Relaxed structures from a DFT study of these cases:
- the reaction Sn(hfac)* + F* + Hhfac(g) → Sn(hfac)2* + HF(g) at a top Sn atom (originally bonded to 5 O and 1 F) on fluorinated rutile SnO2(110), with 9.3 F per nm²
- the reaction Sn(hfac)2* + 2 F* → Sn vacancy + SnF2(hfac)2(g) at a top Sn atom (originally bonded to 5 O and 1 F) on fluorinated rutile SnO2(110), with 9.3 F per nm²
- the reaction Sn* + 4 F* → Sn vacancy + SnF4(g) at a top Sn atom (originally bonded to 5 O and 1 F) on fluorinated rutile SnO2(110), with 9.3 F per nm²
- the reaction Sn* + 4 F* + 2 Hhfac(g) → Sn vacancy + SnF2(hfac)2(g) + 2 HF(g) at a top Sn atom (originally bonded to 5 O and 1 F) on fluorinated rutile SnO2(110), with 9.3 F per nm²
- a top Sn atom (originally bonded to 5 O and 1 F) carrying 1 hfac (the surface has 1 F fewer) on fluorinated rutile SnO2(110), with 9.3 F per nm²
- a top Sn atom (originally bonded to 5 O and 1 F) carrying 2 hfac (the surface has 2 F fewer) on fluorinated rutile SnO2(110), with 9.3 F per nm²

They can include metastable forms and reference structures, such as a clean host or a free molecule. Learned potentials proposed many of the starting structures, and made any amorphous part.

A slab (C10F34H2O88Sn48), relaxed in r2SCAN+rVV10 with the first 78 atoms held:
182
Lattice="11.7086 0 0 4.0184 10.9974 0 0 0 35" pbc="T T F"
F 2.622 1.834 6.001
F 5.241 3.667 6.001
F 7.865 5.499 6.001
F 10.487 7.33 6.001
F 13.108 9.16 6
F 4.019 10.996 6
F 7.162 0.92 6.77
F 9.783 2.751 6.77
F 12.404 4.586 6.769
F 3.317 6.419 6.77
F 5.939 8.251 6.77
F 8.559 10.085 6.769
Sn 11.705 0.003 7.896
Sn 2.618 1.837 7.897
Sn 5.239 3.67 7.898
Sn 7.86 5.502 7.898
Sn 10.481 7.336 7.897
Sn 13.102 9.168 7.897
O 9.626 0.187 8.003
O 4.697 1.655 8.011
O 12.247 2.02 8.004
O 7.318 3.487 8.01
O 3.159 3.853 8.006
O 9.939 5.321 8.011
O 5.781 5.686 8.006
O 12.56 7.154 8.012
O 8.402 7.519 8.005
O 3.473 8.987 8.01
O 11.023 9.352 8.005
O 6.094 10.82 8.011
Sn 5.851 0.004 8.1
Sn 8.472 1.837 8.101
Sn 11.093 3.67 8.098
Sn 13.714 5.503 8.1
Sn 4.627 7.336 8.1
Sn 7.248 9.169 8.099
O 7.161 0.921 9.353
O 9.782 2.755 9.352
O 12.402 4.587 9.352
O 3.316 6.42 9.352
O 5.937 8.254 9.352
O 8.558 10.087 9.352
O 11.704 0.006 9.982
O 2.617 1.838 9.983
O 5.239 3.671 9.983
O 7.86 5.503 9.983
O 10.481 7.336 9.983
O 13.102 9.17 9.983
Sn 1.308 0.92 11.277
Sn 3.929 2.753 11.277
Sn 6.55 4.586 11.278
Sn 9.171 6.419 11.278
Sn 11.792 8.252 11.277
Sn 14.413 10.085 11.277
O 9.217 0.772 11.363
Sn 7.162 0.921 11.416
O 5.106 1.071 11.364
O 11.839 2.604 11.364
Sn 9.783 2.753 11.415
O 7.727 2.903 11.363
O 2.751 4.437 11.364
Sn 12.404 4.586 11.414
O 10.348 4.736 11.364
O 5.373 6.27 11.362
Sn 3.317 6.42 11.415
O 12.969 6.569 11.362
O 7.994 8.103 11.363
Sn 5.938 8.252 11.415
O 3.882 8.402 11.363
O 10.614 9.936 11.362
Sn 8.559 10.085 11.415
O 6.503 10.235 11.362
O 11.706 0.004 12.594
O 2.618 1.837 12.595
O 5.239 3.671 12.595
O 7.86 5.504 12.595
O 10.482 7.336 12.595
O 13.102 9.169 12.594
O 7.156 0.918 13.419
O 5.95 8.263 13.437
O 9.767 2.745 13.462
O 12.4 4.588 13.459
O 3.295 6.408 13.452
O 8.589 10.107 13.472
Sn 11.701 -0.001 14.626
Sn 2.623 1.845 14.641
Sn 5.239 3.662 14.649
Sn 7.854 5.5 14.625
Sn 10.487 7.339 14.635
Sn 13.094 9.179 14.643
O 9.663 0.144 14.68
O 4.661 1.694 14.683
O 12.277 1.981 14.719
O 7.287 3.535 14.689
O 3.178 3.829 14.699
O 9.914 5.363 14.718
O 5.795 5.658 14.687
O 12.543 7.185 14.711
Sn 4.615 7.329 14.708
O 8.425 7.487 14.704
O 3.449 9.01 14.686
Sn 7.284 9.194 14.738
O 11.048 9.304 14.686
O 6.073 10.854 14.714
Sn 5.889 0.034 14.82
Sn 8.429 1.808 14.796
Sn 11.082 3.662 14.757
Sn 13.707 5.5 14.794
O 7.169 0.907 16.047
O 9.774 2.742 16.049
O 5.934 8.262 15.972
O 12.393 4.58 16.07
O 3.339 6.435 16.083
O 8.574 10.09 16.122
O 2.673 1.807 16.727
O 5.202 3.694 16.727
O 7.844 5.48 16.699
O 10.457 7.41 16.721
O 13.112 9.154 16.73
O 15.685 10.989 16.705
Sn 1.283 0.927 17.913
Sn 9.17 6.403 17.925
O 11.835 2.567 18.015
Sn 3.939 2.743 18.042
Sn 6.565 4.547 17.962
O 10.308 4.753 18.012
O 7.981 8.051 18.018
Sn 5.955 8.269 17.951
Sn 11.781 8.279 17.996
Sn 14.374 10.117 17.991
O 9.151 0.731 18.142
Sn 9.743 2.725 18.087
O 7.665 2.853 18.089
O 2.759 4.401 18.075
O 5.446 6.301 18.123
O 12.937 6.601 18.054
O 3.923 8.468 18.132
O 6.456 10.241 18.057
O 5.164 1.134 18.244
Sn 12.385 4.58 18.153
Sn 3.313 6.418 18.161
Sn 8.612 10.125 18.203
O 10.686 9.968 18.357
Sn 7.188 0.98 19.116
F 11.707 0.021 19.293
F 2.539 1.786 19.281
F 5.164 3.858 19.273
F 7.88 5.497 19.286
F 10.452 7.289 19.283
F 13.195 9.037 19.307
F 9.818 2.783 20.004
F 8.11 9.67 20.015
F 12.363 4.588 20.054
F 3.377 6.482 20.062
O 7.08 2.642 20.511
O 8.567 0.266 20.581
O 5.834 0.408 20.595
O 4.117 2.5 21.224
F 10.838 9.062 21.28
C 7.477 2.711 21.701
F 6.329 4.794 21.683
C 5.548 0.014 21.775
C 8.807 0.695 21.752
F 13.896 9.607 22.104
F 11.096 0.399 22.152
C 4.023 1.866 22.266
C 10.18 9.688 22.262
C 8.272 1.8 22.387
C 7.052 3.988 22.452
C 13.915 10.886 22.476
C 4.688 0.656 22.627
F 9.247 8.858 22.735
F 8.133 4.657 22.874
F 1.786 1.912 23.015
F 2.928 3.741 23.244
C 3.001 2.417 23.3
F 11.064 9.909 23.259
H 8.553 2.008 23.408
F 6.322 3.659 23.531
H 4.485 0.213 23.592
F 13.781 10.95 23.803
F 3.303 2.064 24.561

A slab (C10F34H2O88Sn48), relaxed in r2SCAN+rVV10 with the first 78 atoms held:
182
Lattice="11.7086 0 0 4.0184 10.9974 0 0 0 35" pbc="T T F"
F 2.622 1.834 6.001
F 5.241 3.667 6.001
F 7.865 5.499 6.001
F 10.487 7.33 6.001
F 13.108 9.16 6
F 4.019 10.996 6
F 7.162 0.92 6.77
F 9.783 2.751 6.77
F 12.404 4.586 6.769
F 3.317 6.419 6.77
F 5.939 8.251 6.77
F 8.559 10.085 6.769
Sn 11.705 0.003 7.896
Sn 2.618 1.837 7.897
Sn 5.239 3.67 7.898
Sn 7.86 5.502 7.898
Sn 10.481 7.336 7.897
Sn 13.102 9.168 7.897
O 9.626 0.187 8.003
O 4.697 1.655 8.011
O 12.247 2.02 8.004
O 7.318 3.487 8.01
O 3.159 3.853 8.006
O 9.939 5.321 8.011
O 5.781 5.686 8.006
O 12.56 7.154 8.012
O 8.402 7.519 8.005
O 3.473 8.987 8.01
O 11.023 9.352 8.005
O 6.094 10.82 8.011
Sn 5.851 0.004 8.1
Sn 8.472 1.837 8.101
Sn 11.093 3.67 8.098
Sn 13.714 5.503 8.1
Sn 4.627 7.336 8.1
Sn 7.248 9.169 8.099
O 7.161 0.921 9.353
O 9.782 2.755 9.352
O 12.402 4.587 9.352
O 3.316 6.42 9.352
O 5.937 8.254 9.352
O 8.558 10.087 9.352
O 11.704 0.006 9.982
O 2.617 1.838 9.983
O 5.239 3.671 9.983
O 7.86 5.503 9.983
O 10.481 7.336 9.983
O 13.102 9.17 9.983
Sn 1.308 0.92 11.277
Sn 3.929 2.753 11.277
Sn 6.55 4.586 11.278
Sn 9.171 6.419 11.278
Sn 11.792 8.252 11.277
Sn 14.413 10.085 11.277
O 9.217 0.772 11.363
Sn 7.162 0.921 11.416
O 5.106 1.071 11.364
O 11.839 2.604 11.364
Sn 9.783 2.753 11.415
O 7.727 2.903 11.363
O 2.751 4.437 11.364
Sn 12.404 4.586 11.414
O 10.348 4.736 11.364
O 5.373 6.27 11.362
Sn 3.317 6.42 11.415
O 12.969 6.569 11.362
O 7.994 8.103 11.363
Sn 5.938 8.252 11.415
O 3.882 8.402 11.363
O 10.614 9.936 11.362
Sn 8.559 10.085 11.415
O 6.503 10.235 11.362
O 11.706 0.004 12.594
O 2.618 1.837 12.595
O 5.239 3.671 12.595
O 7.86 5.504 12.595
O 10.482 7.336 12.595
O 13.102 9.169 12.594
O 7.162 0.89 13.396
O 9.779 2.732 13.447
O 12.402 4.609 13.453
O 3.307 6.431 13.461
O 5.937 8.26 13.454
O 8.587 10.079 13.461
Sn 0.009 0 14.634
O 7.306 3.534 14.639
Sn 5.247 3.655 14.647
Sn 10.48 7.324 14.626
Sn 13.096 9.18 14.647
O 9.675 0.147 14.69
O 4.66 1.682 14.65
Sn 8.422 1.799 14.738
Sn 2.629 1.852 14.66
O 12.276 1.992 14.706
Sn 11.092 3.669 14.715
O 3.179 3.833 14.679
O 9.906 5.345 14.703
Sn 7.846 5.496 14.651
O 5.799 5.663 14.702
O 12.541 7.183 14.734
O 8.423 7.472 14.727
O 3.448 9.017 14.718
Sn 7.264 9.176 14.741
O 11.044 9.288 14.708
O 6.082 10.861 14.712
Sn 5.891 0.033 14.798
Sn 2.01 5.5 14.788
Sn 4.627 7.339 14.772
O 7.179 0.932 16.01
O 9.764 2.747 16.003
O 12.37 4.569 16.075
O 3.316 6.427 16.082
O 5.939 8.293 16.058
O 8.584 10.065 16.056
O 0.014 0.042 16.715
O 2.666 1.876 16.748
O 5.276 3.63 16.678
O 10.481 7.267 16.715
O 13.075 9.204 16.74
O 7.834 5.446 16.765
Sn 11.819 8.157 17.931
Sn 1.363 0.937 17.954
Sn 9.836 2.636 17.969
Sn 6.447 4.606 18.038
O 5.382 6.336 18.042
Sn 9.16 6.394 17.986
Sn 14.41 10.147 17.984
Sn 4.048 2.725 18.116
O 2.763 4.396 18.081
O 12.965 6.55 18.061
O 8.013 8.117 18.089
Sn 5.908 8.3 18.125
O 3.826 8.465 18.086
F 10.611 9.778 18.054
Sn 8.551 10.139 18.08
O 6.5 10.264 18.128
O 11.864 2.565 18.156
Sn 12.427 4.552 18.156
O 10.294 4.653 18.159
Sn 3.333 6.393 18.157
F 7.908 3.104 18.33
O 9.413 0.801 18.43
O 4.942 0.987 18.383
O 5.277 3.723 19.32
F 7.847 5.56 19.325
F 13.064 9.122 19.273
F 4.173 10.954 19.314
F 2.492 1.89 19.367
O 10.443 7.378 19.359
F 12.312 4.677 20.083
F 3.268 6.492 20.074
F 5.955 8.322 20.072
F 8.954 9.672 20.143
Sn 9.879 8.153 21.14
F 5.859 5.738 21.182
F 15.002 9.153 21.341
F 13.604 10.803 21.447
O 8.13 7.12 21.473
O 11.626 9.167 21.492
C 12.737 8.618 21.802
C 13.906 9.611 21.946
O 10.718 6.54 22.128
C 12.988 7.288 22.093
C 7.111 7.551 22.098
C 5.977 6.519 22.232
H 14.01 6.977 22.247
C 11.972 6.361 22.28
F 4.809 7.108 22.495
F 11.46 4.062 22.611
F 1.849 4.618 22.608
C 7.004 8.736 22.826
O 9.326 9.277 22.784
C 12.329 5.01 22.923
C 8.115 9.487 23.14
H 6.044 9.009 23.233
F 6.298 5.751 23.297
F 14.187 9.759 23.254
F 4.501 0.773 23.518
C 7.987 10.689 24.084
F 12.281 5.191 24.264
F 6.712 10.951 24.386
F 8.647 10.438 25.223
